Relaxed structures: P-421m BaTe3(001) on I-42d AgAlS2(101)

2 cells of BaTe3(001) on 4 of AgAlS2(101), with [110] along [010]; the film is strained by +4.3% and +1.3% in the plane and −1.5% along its normal. The learned potential PET-MAD placed the film on the substrate, for up to three pairs of terminations. DFT then relaxed up to 6 Å on each side of the interface, with the rest of the substrate held and the rest of the film rigid, and the same atoms of each slab alone.

The interface (32 Ag, 32 Al, 20 Ba, 64 S and 60 Te atoms), relaxed in r2SCAN+rVV10:
208
Lattice="-11.415 0 0 0 -11.7561 0 0 0 56" pbc="T T F"
S -9.411 -9.18 7.173
S -3.704 -9.18 7.173
S -6.558 -3.302 7.173
S -0.85 -3.302 7.173
Ag -11.216 -10.603 7.65
Ag -5.509 -10.603 7.65
Ag -8.363 -4.724 7.65
Ag -2.655 -4.724 7.65
Ag -11.116 -7.869 8.431
Ag -5.409 -7.869 8.431
Ag -8.263 -1.991 8.431
Ag -2.555 -1.991 8.431
S -7.259 -11.469 8.979
S -1.552 -11.469 8.979
S -10.113 -5.591 8.979
S -4.405 -5.591 8.979
Al -8.637 -9.648 9.191
Al -2.93 -9.648 9.191
Al -5.784 -3.77 9.191
Al -0.076 -3.77 9.191
S -7.407 -7.872 9.917
S -1.7 -7.872 9.917
S -10.261 -1.994 9.917
S -4.554 -1.994 9.917
Al -8.556 -6.038 10.569
Al -2.849 -6.038 10.569
Al -11.41 -0.16 10.569
Al -5.703 -0.16 10.569
S -9.981 -10.221 10.955
S -4.273 -10.221 10.955
S -7.127 -4.343 10.955
S -1.419 -4.343 10.955
Ag -5.729 -8.303 11.792
Ag -0.021 -8.303 11.792
Ag -8.582 -2.425 11.792
Ag -2.875 -2.425 11.792
S -9.736 -6.497 12.427
S -4.029 -6.497 12.427
S -6.883 -0.619 12.427
S -1.175 -0.619 12.427
Ag -8.561 -10.559 13.051
Ag -2.854 -10.559 13.051
Ag -5.707 -4.681 13.051
Ag 0 -4.681 13.051
S -7.134 -8.621 13.894
S -1.427 -8.621 13.894
S -9.988 -2.743 13.894
S -4.281 -2.743 13.894
Al -8.561 -6.927 14.298
Al -2.854 -6.927 14.298
Al -5.707 -1.049 14.298
Al 0 -1.049 14.298
S -10.24 -10.989 14.922
S -4.532 -10.989 14.922
S -7.386 -5.112 14.922
S -1.679 -5.112 14.922
Al -5.707 -9.174 15.546
Al 0 -9.174 15.546
Al -8.561 -3.296 15.546
Al -2.854 -3.296 15.546
S -9.988 -7.48 15.949
S -4.281 -7.48 15.949
S -7.134 -1.602 15.949
S -1.427 -1.602 15.949
Ag -8.561 -11.42 16.793
Ag -2.854 -11.42 16.793
Ag -5.707 -5.542 16.793
Ag 0 -5.542 16.793
S -6.883 -9.604 17.417
S -1.175 -9.604 17.417
S -9.736 -3.726 17.417
S -4.029 -3.726 17.417
Ag -8.561 -7.788 18.04
Ag -2.854 -7.788 18.04
Ag -5.707 -1.91 18.04
Ag 0 -1.91 18.04
S -9.988 -11.728 18.884
S -4.281 -11.728 18.884
S -7.134 -5.85 18.884
S -1.427 -5.85 18.884
Al -5.707 -10.034 19.288
Al 0 -10.034 19.288
Al -8.561 -4.156 19.288
Al -2.854 -4.156 19.288
S -10.24 -8.219 19.912
S -4.532 -8.219 19.912
S -7.386 -2.341 19.912
S -1.679 -2.341 19.912
Al -5.707 -6.403 20.535
Al 0 -6.403 20.535
Al -8.561 -0.525 20.535
Al -2.854 -0.525 20.535
S -1.448 -10.561 20.93
S -7.104 -10.612 20.959
S -9.963 -4.735 20.959
S -4.25 -4.745 20.968
Ag -8.518 -8.652 21.746
Ag -11.345 -2.751 21.736
Ag -5.587 -2.719 21.684
Ag -2.894 -8.631 21.848
S -6.857 -6.849 22.449
S -1.165 -6.821 22.429
S -9.768 -0.888 22.37
S -4.028 -0.881 22.407
Ag -0.104 -10.883 23.063
Ag -8.677 -5.159 23.138
Ag -5.83 -10.927 23.171
Ag -3.055 -5.201 23.21
S -7.203 -3.115 23.628
S -1.503 -3.211 23.68
S -9.948 -9.011 23.82
S -4.284 -9.015 23.955
Al -8.547 -1.368 24.193
Al -2.823 -1.448 24.234
Al -11.376 -7.323 24.266
Al -5.786 -7.346 24.374
S -1.538 -11.542 25.012
S -7.361 -11.463 25.098
S -10.227 -5.552 25.1
S -4.69 -5.497 25.142
Al -0.043 -3.647 25.324
Al -5.821 -3.519 25.321
Al -2.693 -9.69 25.428
Al -8.611 -9.65 25.528
S -10.071 -1.939 25.727
S -4.386 -1.893 25.786
S -1.331 -7.964 25.913
S -7.136 -7.987 26.06
Te -7.463 -3.315 27.45
Te -1.365 -3.717 27.562
Te -3.788 -10.137 27.841
Ba -3.312 -6.646 27.779
Te -9.845 -9.914 27.888
Ba -9.025 -6.49 28.037
Ba -4.056 -1.865 28.834
Ba -10.3 -1.603 28.763
Te -5.88 -4.944 29.145
Te -1.271 -10.585 29.184
Te -7 -11.543 30.002
Te -0.807 -5.652 30.081
Te -3.182 -11.275 31.4
Te -10.214 -11.321 31.53
Te -6.716 -9.264 31.515
Te -0.988 -3.198 31.499
Te -8.951 -5.665 31.567
Te -4.341 -5.693 31.623
Te -6.689 -2.041 31.582
Te -0.994 -7.798 31.857
Te -0.999 -11.556 33.184
Te -6.706 -5.678 33.184
Ba -9.557 -8.614 33.693
Ba -3.846 -8.613 33.693
Ba -9.553 -2.735 33.693
Ba -3.849 -2.736 33.693
Te -6.699 -11.549 34.254
Te -0.992 -5.671 34.254
Te -3.278 -11.569 35.886
Te -10.126 -11.536 35.89
Te -6.712 -9.232 35.865
Te -0.98 -7.991 35.862
Te -8.986 -5.691 35.886
Te -4.418 -5.658 35.89
Te -1.004 -3.354 35.865
Te -6.688 -2.113 35.862
Te -0.999 -11.556 37.545
Te -6.706 -5.678 37.545
Ba -9.557 -8.614 38.054
Ba -3.846 -8.613 38.054
Ba -9.553 -2.735 38.054
Ba -3.849 -2.736 38.054
Te -6.699 -11.549 38.615
Te -0.992 -5.671 38.615
Te -3.278 -11.569 40.247
Te -6.712 -9.232 40.226
Te -0.98 -7.991 40.223
Te -8.986 -5.691 40.247
Te -1.004 -3.354 40.226
Te -6.688 -2.113 40.223
Te -10.126 -11.536 40.252
Te -4.418 -5.658 40.252
Te -0.999 -11.556 41.906
Te -6.706 -5.678 41.906
Ba -9.557 -8.614 42.415
Ba -3.846 -8.613 42.415
Ba -9.553 -2.735 42.415
Ba -3.849 -2.736 42.415
Te -6.699 -11.549 42.976
Te -0.992 -5.671 42.976
Te -6.7 -9.173 44.533
Te -0.996 -8.053 44.526
Te -0.993 -3.295 44.533
Te -6.703 -2.175 44.526
Te -10.046 -11.547 44.608
Te -3.364 -11.542 44.594
Te -9.071 -5.664 44.594
Te -4.339 -5.669 44.608
Te -1.004 -11.536 46.103
Te -6.712 -5.657 46.103
Ba -9.562 -8.588 46.818
Ba -3.856 -8.602 46.822
Ba -9.564 -2.724 46.822
Ba -3.855 -2.71 46.818
Te -6.695 -11.562 47.219
Te -0.987 -5.684 47.219
Te -6.706 -9.306 48.854
Te -0.995 -7.941 48.86
Te -0.999 -3.428 48.854
Te -6.702 -2.062 48.86

The strained slab of P-421m BaTe3(001) alone (20 Ba and 60 Te atoms), relaxed in r2SCAN+rVV10:
80
Lattice="-11.415 0 0 0 -11.7561 0 0 0 35.84" pbc="T T F"
Te -3.129 -11.029 7.117
Te -8.852 -6.196 7.122
Te -4.457 -5.156 7.127
Te -10.151 -0.314 7.127
Te -0.937 -11.557 8.746
Te -6.655 -5.682 8.746
Ba -9.583 -9.148 9.011
Ba -3.879 -8.081 8.996
Ba -9.431 -3.278 9.003
Ba -3.72 -2.191 8.987
Te -6.654 -11.576 9.766
Te -0.956 -5.704 9.766
Te -6.621 -9.193 11.201
Te -0.923 -8.084 11.206
Te -0.979 -3.315 11.192
Te -6.679 -2.206 11.197
Te -10.051 -11.694 11.456
Te -3.265 -11.464 11.457
Te -8.97 -5.817 11.452
Te -4.342 -5.589 11.46
Te -0.953 -11.588 13.03
Te -6.66 -5.71 13.03
Ba -9.511 -8.646 13.538
Ba -3.8 -8.646 13.538
Ba -9.507 -2.768 13.538
Ba -3.803 -2.768 13.538
Te -6.653 -11.581 14.1
Te -0.946 -5.703 14.1
Te -10.079 -11.568 15.736
Te -3.232 -11.601 15.732
Te -6.666 -9.264 15.711
Te -0.934 -8.024 15.707
Te -8.94 -5.723 15.732
Te -4.372 -5.69 15.736
Te -0.958 -3.386 15.711
Te -6.642 -2.146 15.707
Te -0.953 -11.588 17.391
Te -6.66 -5.71 17.391
Ba -9.511 -8.646 17.899
Ba -3.8 -8.646 17.899
Ba -9.507 -2.768 17.899
Ba -3.803 -2.768 17.899
Te -6.653 -11.581 18.461
Te -0.946 -5.703 18.461
Te -10.079 -11.568 20.097
Te -3.232 -11.601 20.093
Te -6.666 -9.264 20.072
Te -0.934 -8.024 20.069
Te -8.94 -5.723 20.093
Te -4.372 -5.69 20.097
Te -0.958 -3.386 20.072
Te -6.642 -2.146 20.069
Te -0.953 -11.588 21.752
Te -6.66 -5.71 21.752
Ba -9.511 -8.646 22.261
Ba -3.8 -8.646 22.261
Ba -9.507 -2.768 22.261
Ba -3.803 -2.768 22.261
Te -6.653 -11.581 22.822
Te -0.946 -5.703 22.822
Te -3.318 -11.575 24.44
Te -6.654 -9.205 24.378
Te -0.95 -8.085 24.372
Te -9.025 -5.696 24.44
Te -0.947 -3.327 24.378
Te -6.657 -2.207 24.372
Te -10 -11.579 24.454
Te -4.293 -5.701 24.454
Te -0.958 -11.568 25.949
Te -6.665 -5.69 25.949
Ba -9.516 -8.621 26.664
Ba -3.81 -8.634 26.668
Ba -9.518 -2.756 26.668
Ba -3.809 -2.743 26.664
Te -6.649 -11.595 27.065
Te -0.941 -5.716 27.065
Te -6.66 -9.338 28.7
Te -0.949 -7.973 28.706
Te -0.952 -3.46 28.7
Te -6.656 -2.095 28.706

The interface (32 Ag, 32 Al, 20 Ba, 64 S and 60 Te atoms), relaxed in r2SCAN+rVV10:
208
Lattice="-11.415 0 0 0 -11.7561 0 0 0 56" pbc="T T F"
S -7.201 -11.403 7.245
S -1.493 -11.403 7.245
S -10.054 -5.525 7.245
S -4.347 -5.525 7.245
S -7.33 -7.783 8.046
S -1.622 -7.783 8.046
S -10.183 -1.905 8.046
S -4.476 -1.905 8.046
Al -8.199 -9.785 8.261
Al -2.491 -9.785 8.261
Al -11.052 -3.907 8.261
Al -5.345 -3.907 8.261
Al -8.584 -6.083 8.796
Al -2.877 -6.083 8.796
Al -5.731 -0.205 8.796
Al -0.023 -0.205 8.796
S -10.099 -10.155 9.317
S -4.392 -10.155 9.317
S -7.246 -4.277 9.317
S -1.538 -4.277 9.317
Ag -5.843 -8.171 10.056
Ag -0.136 -8.171 10.056
Ag -8.697 -2.293 10.056
Ag -2.989 -2.293 10.056
S -9.724 -6.502 10.724
S -4.016 -6.502 10.724
S -6.87 -0.624 10.724
S -1.163 -0.624 10.724
Ag -8.556 -10.562 11.305
Ag -2.848 -10.562 11.305
Ag -11.41 -4.684 11.305
Ag -5.702 -4.684 11.305
S -7.134 -8.621 12.194
S -1.427 -8.621 12.194
S -9.988 -2.743 12.194
S -4.281 -2.743 12.194
Al -8.561 -6.927 12.598
Al -2.854 -6.927 12.598
Al -5.707 -1.049 12.598
Al 0 -1.049 12.598
S -10.24 -10.989 13.221
S -4.532 -10.989 13.221
S -7.386 -5.112 13.221
S -1.679 -5.112 13.221
Al -5.707 -9.174 13.845
Al 0 -9.174 13.845
Al -8.561 -3.296 13.845
Al -2.854 -3.296 13.845
S -9.988 -7.48 14.249
S -4.281 -7.48 14.249
S -7.134 -1.602 14.249
S -1.427 -1.602 14.249
Ag -8.561 -11.42 15.093
Ag -2.854 -11.42 15.093
Ag -5.707 -5.542 15.093
Ag 0 -5.542 15.093
S -6.883 -9.604 15.716
S -1.175 -9.604 15.716
S -9.736 -3.726 15.716
S -4.029 -3.726 15.716
Ag -8.561 -7.788 16.34
Ag -2.854 -7.788 16.34
Ag -5.707 -1.91 16.34
Ag 0 -1.91 16.34
S -9.988 -11.728 17.184
S -4.281 -11.728 17.184
S -7.134 -5.85 17.184
S -1.427 -5.85 17.184
Al -5.707 -10.034 17.587
Al 0 -10.034 17.587
Al -8.561 -4.156 17.587
Al -2.854 -4.156 17.587
S -10.24 -8.219 18.211
S -4.532 -8.219 18.211
S -7.386 -2.341 18.211
S -1.679 -2.341 18.211
Al -5.707 -6.403 18.835
Al 0 -6.403 18.835
Al -8.561 -0.525 18.835
Al -2.854 -0.525 18.835
S -7.134 -10.587 19.239
S -1.427 -10.587 19.239
S -9.988 -4.709 19.239
S -4.281 -4.709 19.239
Ag -8.561 -8.649 20.082
Ag -2.854 -8.649 20.082
Ag -5.707 -2.771 20.082
Ag 0 -2.771 20.082
S -6.883 -6.833 20.706
S -1.175 -6.833 20.706
S -9.736 -0.955 20.706
S -4.029 -0.955 20.706
Ag -11.404 -10.879 21.341
Ag -5.686 -10.888 21.316
Ag -8.572 -5.013 21.35
Ag -2.868 -5.017 21.35
S -9.971 -8.95 22.186
S -4.296 -8.943 22.16
S -7.108 -3.09 22.194
S -1.397 -3.091 22.155
Al -5.751 -7.273 22.602
Al -0.009 -7.274 22.575
Al -2.88 -1.454 22.578
Al -8.579 -1.43 22.576
S -7.423 -11.321 23.116
S -1.713 -11.361 23.167
S -10.227 -5.473 23.237
S -4.553 -5.462 23.214
Al -2.911 -9.554 23.84
Al -8.585 -9.528 23.89
Al -5.797 -3.713 23.941
Al -0.028 -3.667 23.865
S -1.498 -7.805 24.194
S -7.177 -7.773 24.297
S -9.952 -1.97 24.294
S -4.262 -2.026 24.29
Ag -5.64 -11.675 24.795
Ag -0.02 -11.691 24.996
Ag -2.975 -5.867 25.158
Ag -8.798 -5.887 25.327
S -9.605 -10.143 25.742
S -3.984 -10.039 25.717
S -1.187 -4.108 25.688
Ag -11.029 -8.071 25.77
Ag -5.142 -7.806 25.816
S -6.918 -4.171 25.816
Ag -7.895 -1.815 25.906
Ag -2.196 -1.823 25.853
Te -6.478 -11.727 27.475
Te -1.183 -0.012 27.585
Te -3.837 -6.313 27.731
Te -10.049 -6.602 27.831
Ba -11.162 -3.432 28.23
Ba -5.513 -3.366 28.478
Ba -9.788 -9.976 28.82
Ba -3.815 -9.829 28.826
Te -8.398 -1.471 28.986
Te -1.318 -7.023 29.097
Te -6.941 -7.753 29.883
Te -1.988 -1.637 30.125
Te -7.189 -5.34 31.249
Te -3.703 -7.48 31.393
Te -1.569 -10.991 31.526
Te -7.192 -10.004 31.465
Te -10.695 -7.579 31.472
Te -5.016 -1.717 31.489
Te -1.537 -4.022 31.602
Te -9.702 -1.825 31.657
Te -1.547 -7.701 33.124
Te -7.254 -1.823 33.124
Ba -10.101 -10.637 33.633
Ba -4.397 -10.637 33.633
Ba -10.104 -4.759 33.633
Ba -4.394 -4.759 33.633
Te -7.247 -7.694 34.194
Te -1.54 -1.816 34.194
Te -1.552 -11.255 35.805
Te -7.235 -10.015 35.802
Te -10.673 -7.681 35.831
Te -3.826 -7.714 35.826
Te -7.259 -5.377 35.805
Te -1.528 -4.137 35.802
Te -9.534 -1.836 35.826
Te -4.966 -1.803 35.831
Te -1.547 -7.701 37.485
Te -7.254 -1.823 37.485
Ba -10.101 -10.637 37.994
Ba -4.397 -10.637 37.994
Ba -10.104 -4.759 37.994
Ba -4.394 -4.759 37.994
Te -7.247 -7.694 38.555
Te -1.54 -1.816 38.555
Te -1.552 -11.255 40.166
Te -7.235 -10.015 40.163
Te -10.673 -7.681 40.192
Te -3.826 -7.714 40.187
Te -7.259 -5.377 40.166
Te -1.528 -4.137 40.163
Te -9.534 -1.836 40.187
Te -4.966 -1.803 40.192
Te -1.547 -7.701 41.846
Te -7.254 -1.823 41.846
Ba -10.101 -10.637 42.355
Ba -4.397 -10.637 42.355
Ba -10.104 -4.759 42.355
Ba -4.394 -4.759 42.355
Te -7.247 -7.694 42.916
Te -1.54 -1.816 42.916
Te -1.541 -11.197 44.473
Te -7.251 -10.077 44.466
Te -10.594 -7.692 44.548
Te -3.911 -7.688 44.534
Te -7.248 -5.318 44.473
Te -1.544 -4.199 44.466
Te -9.619 -1.81 44.534
Te -4.886 -1.814 44.548
Te -1.552 -7.681 46.043
Te -7.259 -1.803 46.043
Ba -10.111 -10.626 46.762
Ba -4.403 -10.612 46.758
Ba -10.11 -4.734 46.758
Ba -4.404 -4.747 46.762
Te -7.242 -7.708 47.159
Te -1.535 -1.83 47.159
Te -1.546 -11.329 48.794
Te -7.25 -9.964 48.8
Te -7.254 -5.451 48.794
Te -1.542 -4.086 48.8
